Relaxed structures from a DFT study of interstitial Cl in amorphous In-Ga-Zn oxide (In:Ga:Zn = 5:1:3)

They can include metastable forms and reference structures, such as a clean host or a free molecule. Learned potentials proposed many of the starting structures, and made any amorphous part.

A periodic cell (ClGa8In40O96Zn24, charge -1), relaxed in r2SCAN:
169
Lattice="12.8931 0 0 0 12.8931 0 0 0 12.8931" pbc="T T T"
O 3.909 4.035 0.026
In 9.732 8.433 0.095
In 5.767 10.28 0.147
In 0.993 10.522 0.132
Zn 10.764 12.32 0.117
Zn 2.757 5.617 0.344
In 6.404 6.851 0.32
O 11.437 1.347 0.52
O 1.411 2.393 0.634
O 4.795 12.01 0.64
O 8.734 12.528 0.616
Zn 0.297 3.996 0.705
O 4.293 6.903 0.716
O 0.181 8.808 0.868
O 2.093 12.137 0.936
In 0.474 0.603 1.012
O 5.997 1.969 1.065
O 6.978 4.821 1.25
O 8.252 7.232 1.187
O 12.25 11.533 1.159
Zn 7.92 1.349 1.256
In 3.392 2.353 1.313
O 9.308 2.794 1.312
O 1.103 5.629 1.333
In 9.152 4.97 1.374
O 7.272 10.084 1.55
O 4.581 9.564 1.83
Zn 0.909 7.418 1.929
O 10.571 6.348 2.05
O 9.992 9.376 2.037
Zn 11.896 9.783 2.305
In 8.862 11.252 2.252
Ga 4.212 7.801 2.376
In 3.729 11.781 2.359
In 10.96 1.89 2.481
O 12.18 3.728 2.499
O 3.806 0.949 2.832
O 2.695 3.608 2.891
O 2.487 7.818 2.964
O 7.335 0.866 3.13
O 0.16 1.093 3.129
Zn 5.582 1.605 3.118
O 5.383 6.557 3.14
In 9.17 7.583 3.164
O 9.967 12.866 3.229
In 6.684 4.96 3.324
In 12.008 5.714 3.374
O 12.508 7.804 3.422
In 6.242 9.792 3.364
O 8.701 5.279 3.56
In 0.91 3.113 3.705
O 5.452 3.42 3.934
O 2.32 11.183 3.863
O 5.235 11.568 3.97
O 11.992 10.702 4.123
Zn 3.738 4.399 4.195
O 8.127 10.842 4.21
Ga 8.602 1.401 4.301
O 10.167 2.409 4.297
O 7.362 8.162 4.281
O 4.625 8.737 4.301
Zn 2.792 9.366 4.29
In 0.516 12.331 4.413
O 0.91 5.298 4.551
Zn 2.058 6.812 4.604
Ga 5.425 7.187 4.997
O 10.105 8.218 5.021
In 10.262 11.882 5.071
In 12.239 8.765 5.239
Zn 6.788 12.161 5.223
O 7.772 2.851 5.347
In 9.431 4.153 5.277
O 11.21 5.226 5.282
O 3.767 6.107 5.295
In 3.711 12.103 5.415
O 6.508 5.592 5.472
O 1.524 8.484 5.506
O 1.968 0.276 5.719
O 8.507 0.218 5.75
O 0.723 2.926 5.808
In 8.313 9.335 5.808
O 11.92 0.021 5.915
O 5.299 0.375 6.087
O 3.695 3.545 6.09
In 5.906 3.584 6.086
Zn 2.442 2.055 6.383
Zn 10.197 6.815 6.444
In 0.145 5.224 6.567
O 3.681 10.345 6.594
In 12.006 2.022 6.719
O 5.736 7.959 6.732
O 6.808 10.705 6.738
O 9.613 10.771 6.725
O 12.604 10.063 6.869
O 10.067 2.664 7.045
Ga 3.539 5.232 6.952
O 9.028 5.337 7.041
O 12.06 7.133 7.03
Zn 8.318 1.697 7.059
In 7.178 6.438 7.32
In 1.778 9.552 7.255
Ga 5.309 9.695 7.251
O 8.646 8.036 7.449
O 1.959 5.755 7.637
Zn 12.651 11.972 7.634
O 6.449 2.379 7.696
Ga 5.129 1.033 7.789
O 5.206 5.113 7.772
Zn 10.914 9.998 7.875
O 3.347 1.408 8.004
Zn 8.212 11.707 7.974
O 12.272 4.007 8.127
O 12.704 0.976 8.403
O 1.477 11.34 8.47
In 10.066 4.07 8.606
O 8.697 0.65 8.721
Zn 11.711 7.212 8.934
O 2.164 8.521 8.977
O 5.154 9.825 9.096
O 11.268 11.552 9.083
In 1.988 0.357 9.174
O 5.929 0.343 9.264
In 10.755 0.651 9.435
O 6.962 6.864 9.364
O 10.74 8.823 9.361
O 8.109 3.988 9.483
In 8.638 8.626 9.492
O 8.181 10.636 9.602
In 7.15 2.083 9.78
In 5.393 5.22 9.839
O 10.372 5.826 9.773
In 2.078 6.519 9.761
In 0.241 3.454 10.013
Zn 5.526 8.192 9.994
Zn 5.354 11.555 9.951
O 10.881 2.667 10.133
O 4.148 6.818 10.241
In 2.214 10.187 10.18
O 2.146 4.503 10.262
O -0.001 6.637 10.308
O 3.369 11.997 10.327
O 1.598 1.939 10.38
O 5.306 3.232 10.502
Zn 11.422 10.275 10.598
In 8.4 5.701 10.727
In 3.251 2.951 11.109
O 0.291 9.578 11.151
O 9.99 0.315 11.336
Cl 0.279 12.519 11.332
Ga 11.316 5.642 11.435
O 8.588 7.733 11.357
In 8.518 11.716 11.392
O 6.454 11.816 11.615
O 6.513 5.443 11.652
O 7.716 2.179 11.819
O 12.367 4.199 11.849
Ga 0.219 7.828 11.904
O 1.966 7.141 11.971
O 5.705 8.526 11.953
In 9.95 2.46 12.087
Zn 3.657 8.116 12.145
O 2.928 9.96 12.145
O 10.088 10.382 12.063
O 9.688 4.759 12.202
Zn 3.281 12.364 12.229
O 3.912 1.337 12.287
O 11.376 7.263 12.322
Zn 5.747 0.549 12.603
In 6.121 3.574 12.614

A periodic cell (ClGa8In40O96Zn24, charge -1), relaxed in HSE06:
169
Lattice="12.8931 0 0 0 12.8931 0 0 0 12.8931" pbc="T T T"
O 4.015 3.977 0.047
In 9.685 8.461 0.07
In 0.936 10.59 0.137
Zn 10.731 12.406 0.118
In 6.395 6.861 0.22
In 5.847 10.258 0.157
O 11.443 1.406 0.532
O 1.409 2.44 0.563
O 8.743 12.536 0.622
Zn 0.295 4.036 0.722
O 4.301 6.798 0.659
O 4.754 11.899 0.669
O 0.184 8.872 0.925
In 0.474 0.675 1.008
O 6.08 1.931 1.012
O 2.042 12.183 0.992
O 1.126 5.709 1.057
O 12.217 11.61 1.099
Zn 7.978 1.368 1.238
O 8.22 7.264 1.156
In 3.342 2.435 1.33
O 9.338 2.842 1.302
O 6.962 4.866 1.267
In 9.118 5.004 1.387
O 7.307 10.12 1.559
O 4.722 9.287 1.739
Zn 0.878 7.377 1.902
O 9.998 9.402 2.02
O 10.558 6.341 2.095
Zn 11.863 9.931 2.231
In 8.853 11.289 2.273
Ga 4.192 7.608 2.357
In 3.691 11.919 2.384
In 10.969 1.93 2.489
O 12.222 3.754 2.542
O 3.854 1.044 2.789
O 2.656 3.641 2.931
O 2.477 7.781 2.936
O 7.365 0.876 3.121
O 0.175 1.121 3.125
Zn 5.638 1.684 3.068
In 9.198 7.628 3.13
O 10.011 12.852 3.223
In 6.693 5.009 3.349
O 5.062 6.267 3.302
In 6.219 9.721 3.321
In 11.933 5.668 3.475
O 12.629 7.631 3.528
O 8.697 5.27 3.58
In 0.915 3.131 3.792
O 2.336 11.169 3.832
O 5.489 3.442 3.94
O 5.191 11.498 3.913
Zn 3.794 4.527 4.121
O 12.039 10.713 4.08
O 7.431 8.166 4.188
Zn 2.815 9.34 4.199
O 8.102 10.852 4.199
Ga 8.586 1.432 4.315
O 10.137 2.434 4.27
O 4.639 8.662 4.28
In 0.545 12.348 4.388
O 0.879 5.24 4.648
Zn 1.911 6.837 4.583
O 10.162 8.22 5.005
Ga 5.213 7.107 5.119
In 10.287 11.929 5.077
In 12.263 8.81 5.185
Zn 6.813 12.12 5.188
In 9.414 4.153 5.305
O 7.77 2.862 5.377
O 11.196 5.183 5.359
In 3.742 12.041 5.431
O 6.458 5.623 5.484
O 3.587 6.154 5.46
O 1.535 8.556 5.484
O 2.028 0.26 5.631
O 8.538 0.23 5.739
In 8.337 9.336 5.751
O 11.959 0.02 5.898
O 0.724 2.873 5.868
O 3.696 3.531 6.04
O 5.352 0.291 6.059
In 5.891 3.578 6.09
Zn 2.494 2.019 6.345
Zn 10.242 6.821 6.446
O 3.706 10.328 6.625
In 0.147 5.189 6.655
O 6.836 10.667 6.722
O 9.635 10.771 6.678
In 12.018 1.997 6.776
O 5.713 7.941 6.751
O 12.598 10.041 6.862
O 10.096 2.685 7.045
Ga 3.498 5.135 7.014
O 9.034 5.358 7.047
Zn 8.344 1.697 7.063
O 12.094 7.083 7.087
In 7.208 6.466 7.281
In 1.788 9.559 7.252
Ga 5.34 9.683 7.267
O 8.643 8.069 7.409
O 6.458 2.34 7.683
O 5.214 5.011 7.727
Zn 12.634 11.945 7.652
Ga 5.195 0.958 7.759
O 3.404 1.265 7.908
O 1.949 5.519 7.855
Zn 10.905 9.976 7.859
Zn 8.233 11.694 7.963
O 12.282 4.009 8.226
O 12.669 0.924 8.421
O 1.472 11.339 8.464
In 10.063 4.066 8.626
O 8.723 0.65 8.714
Zn 11.717 7.198 8.98
O 2.145 8.534 8.981
O 5.211 9.796 9.103
O 11.241 11.536 9.086
In 2.031 0.352 9.151
O 5.985 0.298 9.251
O 6.991 6.857 9.322
O 10.702 8.8 9.344
O 8.069 4.017 9.444
In 10.757 0.642 9.459
In 8.596 8.635 9.463
O 8.195 10.646 9.602
In 7.175 2.064 9.775
In 5.522 5.119 9.759
O 10.381 5.812 9.8
In 2.111 6.531 9.821
O 4.185 6.636 10.046
Zn 5.414 8.11 9.967
Zn 5.354 11.534 9.961
O 1.729 2.132 10.081
O 10.833 2.659 10.129
In 0.272 3.577 10.115
In 2.155 10.189 10.188
O 3.368 11.974 10.297
O 0.009 6.627 10.375
O 5.318 3.176 10.498
Zn 11.349 10.261 10.586
In 8.409 5.721 10.701
O 2.093 4.648 10.858
In 3.294 2.928 11.157
O 0.236 9.643 11.172
O 9.987 0.312 11.34
O 8.551 7.754 11.332
Cl 0.383 12.656 11.312
In 8.513 11.729 11.387
Ga 11.286 5.683 11.488
O 6.538 5.417 11.618
O 6.454 11.809 11.648
O 7.795 2.262 11.776
O 12.22 4.154 11.897
O 2.029 7.393 11.878
Ga 0.217 7.881 11.915
O 5.631 8.537 11.916
In 9.982 2.543 12.08
O 10.034 10.373 12.051
O 9.645 4.841 12.226
O 2.845 10.107 12.173
Zn 3.248 12.292 12.237
O 3.847 1.279 12.325
O 11.369 7.321 12.341
Zn 3.64 8.326 12.434
In 6.172 3.57 12.619
Zn 5.665 0.496 12.664
Zn 2.715 5.577 12.843
